Relaxed structures: Imma Ca3GeO(121) on P213 RuSi(110)

1 cell of Ca3GeO(121) on 2 of RuSi(110), with [1-11] along [1-10]; the film is strained by +0.1% and −0.2% in the plane and +0.2% along its normal. The learned potential PET-MAD placed the film on the substrate, for up to three pairs of terminations. DFT then relaxed up to 6 Å on each side of the interface, with the rest of the substrate held and the rest of the film rigid, and the same atoms of each slab alone.

The interface (42 Ca, 14 Ge, 14 O, 56 Ru and 56 Si atoms), relaxed in r2SCAN+rVV10:
182
Lattice="0 6.6485 0 -9.4023 0 0 0 0 60.48" pbc="T T F"
Si -6.559 3.233 7.179
Si -1.858 3.233 7.179
Ru -8.878 2.634 7.702
Ru -4.176 2.634 7.702
Si -7.508 0.644 7.851
Si -2.806 0.644 7.851
Ru -5.184 0.105 8.449
Ru -0.482 0.105 8.449
Ru -7.497 4.997 8.574
Ru -2.796 4.997 8.574
Si -5.087 4.452 9.116
Si -0.386 4.452 9.116
Ru -6.482 2.418 9.389
Ru -1.78 2.418 9.389
Si -8.963 1.733 9.916
Si -4.262 1.733 9.916
Si -6.613 6.608 10.365
Si -1.912 6.608 10.365
Si -7.447 3.952 10.957
Si -2.746 3.952 10.957
Ru -8.857 5.855 10.961
Ru -4.156 5.855 10.961
Ru -7.604 1.663 11.848
Ru -2.903 1.663 11.848
Ru -5.256 3.335 11.773
Ru -0.555 3.335 11.773
Si -5.114 1.078 12.62
Si -0.413 1.078 12.62
Ru -6.487 5.785 12.62
Ru -1.786 5.785 12.62
Si -8.99 4.986 13.204
Si -4.288 4.986 13.204
Si -6.639 3.324 13.698
Si -1.938 3.324 13.698
Si -7.465 0.584 14.282
Si -2.763 0.584 14.282
Ru -8.838 2.525 14.282
Ru -4.136 2.525 14.282
Ru -5.266 0 15.081
Ru -0.565 0 15.081
Ru -7.616 4.986 15.145
Ru -2.915 4.986 15.145
Ru -6.487 2.461 15.944
Ru -1.786 2.461 15.944
Si -5.114 4.403 15.944
Si -0.413 4.403 15.944
Si -8.99 1.662 16.528
Si -4.288 1.662 16.528
Si -6.639 0 17.022
Si -1.938 0 17.022
Si -7.465 3.908 17.606
Si -2.763 3.908 17.606
Ru -8.838 5.85 17.606
Ru -4.136 5.85 17.606
Ru -5.266 3.324 18.405
Ru -0.565 3.324 18.405
Ru -7.616 1.662 18.47
Ru -2.915 1.662 18.47
Si -5.114 1.078 19.268
Si -0.413 1.078 19.268
Ru -6.487 5.785 19.268
Ru -1.786 5.785 19.268
Si -8.99 4.986 19.852
Si -4.288 4.986 19.852
Si -6.639 3.324 20.347
Si -1.938 3.324 20.347
Si -7.465 0.584 20.93
Si -2.763 0.584 20.93
Ru -8.838 2.525 20.93
Ru -4.136 2.525 20.93
Ru -5.266 0 21.729
Ru -0.565 0 21.729
Ru -7.616 4.986 21.794
Ru -2.915 4.986 21.794
Ru -6.487 2.461 22.592
Ru -1.786 2.461 22.592
Si -5.114 4.403 22.592
Si -0.413 4.403 22.592
Si -8.99 1.662 23.176
Si -4.288 1.662 23.176
Si -6.639 0 23.671
Si -1.938 0 23.671
Si -7.465 3.908 24.255
Si -2.763 3.908 24.255
Ru -8.838 5.85 24.255
Ru -4.136 5.85 24.255
Ru -5.259 3.314 25.039
Ru -0.557 3.312 25.038
Ru -7.606 1.654 25.105
Ru -2.905 1.653 25.105
Si -5.1 1.029 25.92
Si -0.397 1.027 25.918
Ru -6.496 5.774 25.891
Ru -1.795 5.771 25.889
Si -8.969 4.997 26.5
Si -4.272 4.997 26.502
Si -6.636 3.222 26.957
Si -1.939 3.22 26.953
Ru -8.858 2.488 27.549
Ru -4.16 2.487 27.553
Si -7.435 0.53 27.763
Si -2.737 0.53 27.753
Ru -5.159 6.623 28.31
Ru -0.457 6.622 28.3
Ru -7.554 4.858 28.383
Ru -2.855 4.858 28.378
Si -5.154 4.344 28.989
Si -0.455 4.343 28.969
Ru -6.512 2.412 29.172
Ru -1.806 2.412 29.165
Si -8.996 1.633 29.874
Si -4.302 1.643 29.876
Ca -1.923 6.481 30.837
Ca -6.596 6.477 30.882
Ca -8.879 4.312 31.847
Ca -4.154 4.279 31.897
O -6.545 4.647 32.325
O -1.834 4.648 32.308
Ge -8.899 1.126 32.364
Ge -4.162 1.148 32.367
Ca -6.578 2.773 33.589
Ca -1.761 2.869 33.724
Ca -1.808 6.098 33.953
Ca -6.526 6.003 34.07
Ca -4.168 1.421 35.437
O -6.507 1.289 35.526
O -1.824 1.261 35.531
Ca -8.863 1.247 35.608
Ge -8.904 4.582 35.56
Ge -4.172 4.586 35.564
Ca -6.517 3.1 37.038
Ca -2.002 6.153 37.041
Ca -1.808 2.823 37.318
Ca -6.328 6.417 37.315
Ca -8.861 4.765 38.702
Ge -8.859 1.3 38.833
Ge -4.152 1.304 38.843
O -6.507 4.626 38.841
O -1.808 4.627 38.842
Ca -4.155 4.488 38.982
Ca -6.692 2.837 40.369
Ca -1.805 6.433 40.366
Ca -1.615 3.101 40.643
Ca -6.498 6.156 40.647
Ca -4.148 1.45 42.031
O -6.498 1.311 42.17
O -1.795 1.31 42.169
Ge -8.842 4.637 42.171
Ge -4.147 4.633 42.162
Ca -8.846 1.173 42.31
Ca -6.495 3.117 43.694
Ca -1.98 6.17 43.697
Ca -1.786 2.841 43.975
Ca -6.306 6.434 43.972
Ca -8.838 4.783 45.359
Ge -8.837 1.318 45.49
Ge -4.13 1.322 45.5
O -6.485 4.643 45.497
O -1.786 4.644 45.498
Ca -4.133 4.505 45.638
Ca -6.67 2.855 47.025
Ca -1.783 6.45 47.023
Ca -1.593 3.119 47.3
Ca -6.476 6.174 47.303
Ca -4.124 1.446 48.727
O -6.48 1.297 48.789
O -1.759 1.349 48.788
Ge -4.127 4.648 48.808
Ge -8.821 4.652 48.817
Ca -8.823 1.19 48.903
Ca -6.495 3.121 50.239
Ca -1.901 6.183 50.244
Ca -1.721 2.899 50.721
Ca -6.36 6.401 50.721
Ge -8.795 1.309 51.988
Ge -4.096 1.345 51.977
Ca -8.799 4.717 52.133
O -6.447 4.344 52.168
Ca -4.098 4.568 52.209
O -1.765 4.948 52.164
Ca -1.755 0.28 53.354
Ca -6.473 2.364 53.355

The strained slab of Imma Ca3GeO(121) alone (42 Ca, 14 Ge and 14 O atoms), relaxed in r2SCAN+rVV10:
70
Lattice="0 6.6485 0 -9.4023 0 0 0 0 35.84" pbc="T T F"
Ca -6.519 0.221 6.735
Ca -1.83 2.301 6.736
O -1.826 4.291 7.931
Ca -4.186 4.546 7.95
Ca -8.889 4.63 7.883
O -6.54 4.881 7.93
Ge -8.888 1.247 8.119
Ge -4.186 1.272 8.108
Ca -6.603 2.85 9.37
Ca -1.841 6.322 9.377
Ca -1.734 3.053 9.832
Ca -6.525 6.119 9.835
Ca -4.175 1.37 11.193
O -1.832 1.234 11.294
O -6.514 1.294 11.294
Ge -8.877 4.588 11.267
Ge -4.183 4.584 11.255
Ca -8.873 1.168 11.367
Ca -6.52 3.067 12.788
Ca -2.004 6.12 12.791
Ca -1.811 2.791 13.068
Ca -6.33 6.384 13.065
Ca -8.863 4.732 14.452
Ge -8.862 1.267 14.583
Ge -4.155 1.272 14.593
O -6.509 4.593 14.591
O -1.81 4.594 14.591
Ca -4.158 4.455 14.731
Ca -6.694 2.804 16.119
Ca -1.808 6.4 16.116
Ca -1.618 3.068 16.393
Ca -6.501 6.123 16.397
Ca -4.151 1.417 17.781
O -6.5 1.278 17.92
O -1.797 1.278 17.919
Ge -8.845 4.604 17.921
Ge -4.149 4.6 17.912
Ca -8.848 1.14 18.06
Ca -6.498 3.084 19.444
Ca -1.982 6.137 19.447
Ca -1.789 2.808 19.725
Ca -6.308 6.401 19.722
Ca -8.841 4.75 21.109
Ge -8.84 1.285 21.24
Ge -4.133 1.289 21.25
O -6.487 4.611 21.247
O -1.788 4.611 21.248
Ca -4.136 4.473 21.388
Ca -6.672 2.822 22.775
Ca -1.786 6.417 22.773
Ca -1.596 3.086 23.05
Ca -6.479 6.141 23.053
O -6.482 1.264 24.539
O -1.761 1.316 24.538
Ca -4.126 1.413 24.477
Ge -8.823 4.619 24.567
Ge -4.13 4.615 24.558
Ca -8.826 1.157 24.653
Ca -6.498 3.088 25.988
Ca -1.903 6.15 25.994
Ca -1.724 2.866 26.471
Ca -6.362 6.369 26.471
Ge -8.797 1.276 27.738
Ge -4.099 1.312 27.727
O -6.449 4.311 27.918
Ca -8.801 4.684 27.883
O -1.767 4.915 27.914
Ca -4.1 4.535 27.959
Ca -1.758 0.247 29.104
Ca -6.475 2.331 29.105

The interface (42 Ca, 14 Ge, 14 O, 56 Ru and 56 Si atoms), relaxed in r2SCAN+rVV10:
182
Lattice="0 6.6485 0 -9.4023 0 0 0 0 60.48" pbc="T T F"
Si -6.559 3.233 7.149
Si -1.858 3.233 7.149
Ru -8.878 2.634 7.671
Ru -4.176 2.634 7.671
Si -7.508 0.644 7.82
Si -2.806 0.644 7.82
Ru -5.184 0.105 8.418
Ru -0.482 0.105 8.418
Ru -7.497 4.997 8.543
Ru -2.796 4.997 8.543
Si -5.087 4.452 9.085
Si -0.386 4.452 9.085
Ru -6.482 2.418 9.358
Ru -1.78 2.418 9.358
Si -8.963 1.733 9.886
Si -4.262 1.733 9.886
Si -6.613 6.608 10.335
Si -1.912 6.608 10.335
Si -7.447 3.952 10.927
Si -2.746 3.952 10.927
Ru -8.857 5.855 10.93
Ru -4.156 5.855 10.93
Ru -5.256 3.335 11.742
Ru -0.555 3.335 11.742
Ru -7.604 1.663 11.817
Ru -2.903 1.663 11.817
Si -5.114 1.078 12.589
Si -0.413 1.078 12.589
Ru -6.487 5.785 12.589
Ru -1.786 5.785 12.589
Si -8.99 4.986 13.173
Si -4.288 4.986 13.173
Si -6.639 3.324 13.668
Si -1.938 3.324 13.668
Si -7.465 0.584 14.251
Si -2.763 0.584 14.251
Ru -8.838 2.525 14.251
Ru -4.136 2.525 14.251
Ru -5.266 0 15.05
Ru -0.565 0 15.05
Ru -7.616 4.986 15.115
Ru -2.915 4.986 15.115
Ru -6.487 2.461 15.914
Ru -1.786 2.461 15.914
Si -5.114 4.403 15.914
Si -0.413 4.403 15.914
Si -8.99 1.662 16.497
Si -4.288 1.662 16.497
Si -6.639 0 16.992
Si -1.938 0 16.992
Si -7.465 3.908 17.576
Si -2.763 3.908 17.576
Ru -8.838 5.85 17.576
Ru -4.136 5.85 17.576
Ru -7.616 1.662 18.439
Ru -2.915 1.662 18.439
Ru -5.266 3.324 18.374
Ru -0.565 3.324 18.374
Si -5.114 1.078 19.238
Si -0.413 1.078 19.238
Ru -6.487 5.785 19.238
Ru -1.786 5.785 19.238
Si -8.99 4.986 19.822
Si -4.288 4.986 19.822
Si -6.639 3.324 20.316
Si -1.938 3.324 20.316
Si -7.465 0.584 20.9
Si -2.763 0.584 20.9
Ru -8.838 2.525 20.9
Ru -4.136 2.525 20.9
Ru -5.266 0 21.699
Ru -0.565 0 21.699
Ru -7.616 4.986 21.763
Ru -2.915 4.986 21.763
Ru -6.487 2.461 22.562
Ru -1.786 2.461 22.562
Si -5.114 4.403 22.562
Si -0.413 4.403 22.562
Si -8.99 1.662 23.146
Si -4.288 1.662 23.146
Si -6.639 0 23.64
Si -1.938 0 23.64
Si -7.465 3.908 24.224
Si -2.763 3.908 24.224
Ru -8.838 5.85 24.224
Ru -4.136 5.85 24.224
Ru -5.259 3.314 25.008
Ru -0.557 3.313 25.008
Ru -7.607 1.654 25.073
Ru -2.907 1.653 25.074
Si -5.101 1.029 25.889
Si -0.397 1.027 25.887
Ru -6.497 5.774 25.861
Ru -1.795 5.772 25.859
Si -8.97 4.996 26.47
Si -4.274 4.997 26.471
Si -6.636 3.22 26.927
Si -1.938 3.218 26.923
Ru -8.858 2.487 27.519
Ru -4.161 2.487 27.521
Si -7.436 0.529 27.734
Si -2.738 0.53 27.724
Ru -2.856 4.857 28.346
Ru -5.16 6.622 28.28
Ru -0.459 6.622 28.27
Ru -7.555 4.857 28.352
Si -0.457 4.342 28.939
Si -5.154 4.343 28.959
Ru -6.512 2.412 29.143
Ru -1.808 2.411 29.136
Si -8.998 1.631 29.844
Si -4.302 1.643 29.846
Ca -1.929 6.477 30.806
Ca -6.601 6.474 30.852
Ca -8.884 4.309 31.816
Ca -4.161 4.274 31.867
Ge -8.905 1.123 32.335
Ge -4.168 1.145 32.336
O -6.552 4.644 32.295
O -1.84 4.645 32.278
Ca -6.585 2.769 33.558
Ca -1.768 2.864 33.693
Ca -1.815 6.094 33.923
Ca -6.532 5.999 34.041
Ca -4.175 1.417 35.406
O -6.514 1.285 35.496
O -1.831 1.258 35.501
Ge -8.912 4.576 35.53
Ge -4.179 4.582 35.535
Ca -8.87 1.243 35.578
Ca -6.524 3.095 37.008
Ca -2.009 6.149 37.011
Ca -1.815 2.819 37.288
Ca -6.335 6.412 37.285
Ca -8.868 4.761 38.672
Ge -8.866 1.296 38.803
Ge -4.159 1.3 38.813
O -6.514 4.622 38.811
O -1.815 4.622 38.812
Ca -4.163 4.484 38.952
Ca -6.699 2.833 40.339
Ca -1.812 6.428 40.336
Ca -1.623 3.097 40.614
Ca -6.505 6.152 40.617
Ca -4.155 1.445 42.001
O -6.505 1.307 42.14
O -1.802 1.306 42.139
Ge -8.849 4.633 42.142
Ge -4.154 4.629 42.132
Ca -8.853 1.168 42.28
Ca -6.502 3.113 43.664
Ca -1.987 6.166 43.667
Ca -1.793 2.836 43.945
Ca -6.313 6.43 43.942
Ca -8.846 4.778 45.329
Ge -8.844 1.313 45.46
Ge -4.137 1.317 45.47
O -6.492 4.639 45.468
O -1.793 4.64 45.468
Ca -4.141 4.501 45.608
Ca -6.677 2.85 46.996
Ca -1.79 6.445 46.993
Ca -1.601 3.114 47.27
Ca -6.483 6.169 47.273
Ca -4.138 1.45 48.677
O -6.489 1.315 48.757
O -1.774 1.321 48.76
Ge -8.803 4.638 48.802
Ge -4.103 4.653 48.797
Ca -8.837 1.178 48.872
Ca -1.764 3.026 50.353
Ca -6.321 6.269 50.355
Ca -6.528 2.978 50.57
Ca -1.903 6.315 50.57
Ge -4.136 1.347 51.941
Ge -8.837 1.307 51.953
O -1.79 4.308 52.214
Ca -8.842 4.726 52.17
O -6.469 4.983 52.21
Ca -4.143 4.559 52.275
Ca -6.481 0.354 53.378
Ca -1.752 2.292 53.383

The strained slab of Imma Ca3GeO(121) alone (42 Ca, 14 Ge and 14 O atoms), relaxed in r2SCAN+rVV10:
70
Lattice="0 6.6485 0 -9.4023 0 0 0 0 35.84" pbc="T T F"
Ca -6.524 0.103 6.734
Ca -1.854 0.136 6.679
Ca -4.177 4.447 7.913
Ca -8.898 4.509 7.867
O -6.54 4.779 7.935
O -1.838 4.796 7.901
Ge -8.9 1.14 8.111
Ge -4.18 1.171 8.11
Ca -6.6 2.77 9.338
Ca -1.766 2.841 9.466
Ca -1.832 6.129 9.722
Ca -6.535 6.047 9.839
Ca -4.184 1.39 11.196
Ge -8.916 4.518 11.248
O -1.841 1.237 11.287
O -6.523 1.266 11.287
Ge -4.183 4.539 11.258
Ca -8.878 1.212 11.362
Ca -6.531 3.061 12.786
Ca -2.015 6.114 12.788
Ca -1.822 2.784 13.066
Ca -6.341 6.378 13.063
Ca -8.874 4.726 14.45
Ge -8.873 1.261 14.581
Ge -4.165 1.266 14.591
O -6.52 4.587 14.589
O -1.821 4.588 14.589
Ca -4.169 4.449 14.729
Ca -6.705 2.798 16.117
Ca -1.819 6.394 16.114
Ca -1.629 3.062 16.391
Ca -6.512 6.117 16.395
Ca -4.162 1.411 17.778
O -6.511 1.272 17.918
O -1.808 1.272 17.917
Ge -8.856 4.598 17.919
Ge -4.16 4.594 17.909
Ca -8.859 1.134 18.058
Ca -6.509 3.078 19.442
Ca -1.993 6.131 19.445
Ca -1.8 2.802 19.723
Ca -6.319 6.395 19.72
Ca -8.852 4.744 21.107
Ge -8.851 1.279 21.238
Ge -4.144 1.283 21.247
O -6.498 4.604 21.245
O -1.799 4.605 21.246
Ca -4.147 4.467 21.386
Ca -6.683 2.816 22.773
Ca -1.796 6.411 22.77
Ca -1.607 3.08 23.048
Ca -6.49 6.135 23.051
O -6.495 1.281 24.535
O -1.78 1.287 24.537
Ca -4.145 1.415 24.455
Ca -8.844 1.143 24.649
Ge -8.809 4.603 24.58
Ge -4.109 4.618 24.575
Ca -1.77 2.991 26.131
Ca -6.328 6.234 26.133
Ca -6.534 2.944 26.348
Ca -1.909 6.281 26.348
Ge -8.844 1.273 27.731
Ge -4.142 1.312 27.719
Ca -8.848 4.692 27.947
O -1.796 4.273 27.992
O -6.476 4.949 27.988
Ca -4.15 4.524 28.052
Ca -6.487 0.32 29.155
Ca -1.759 2.257 29.161
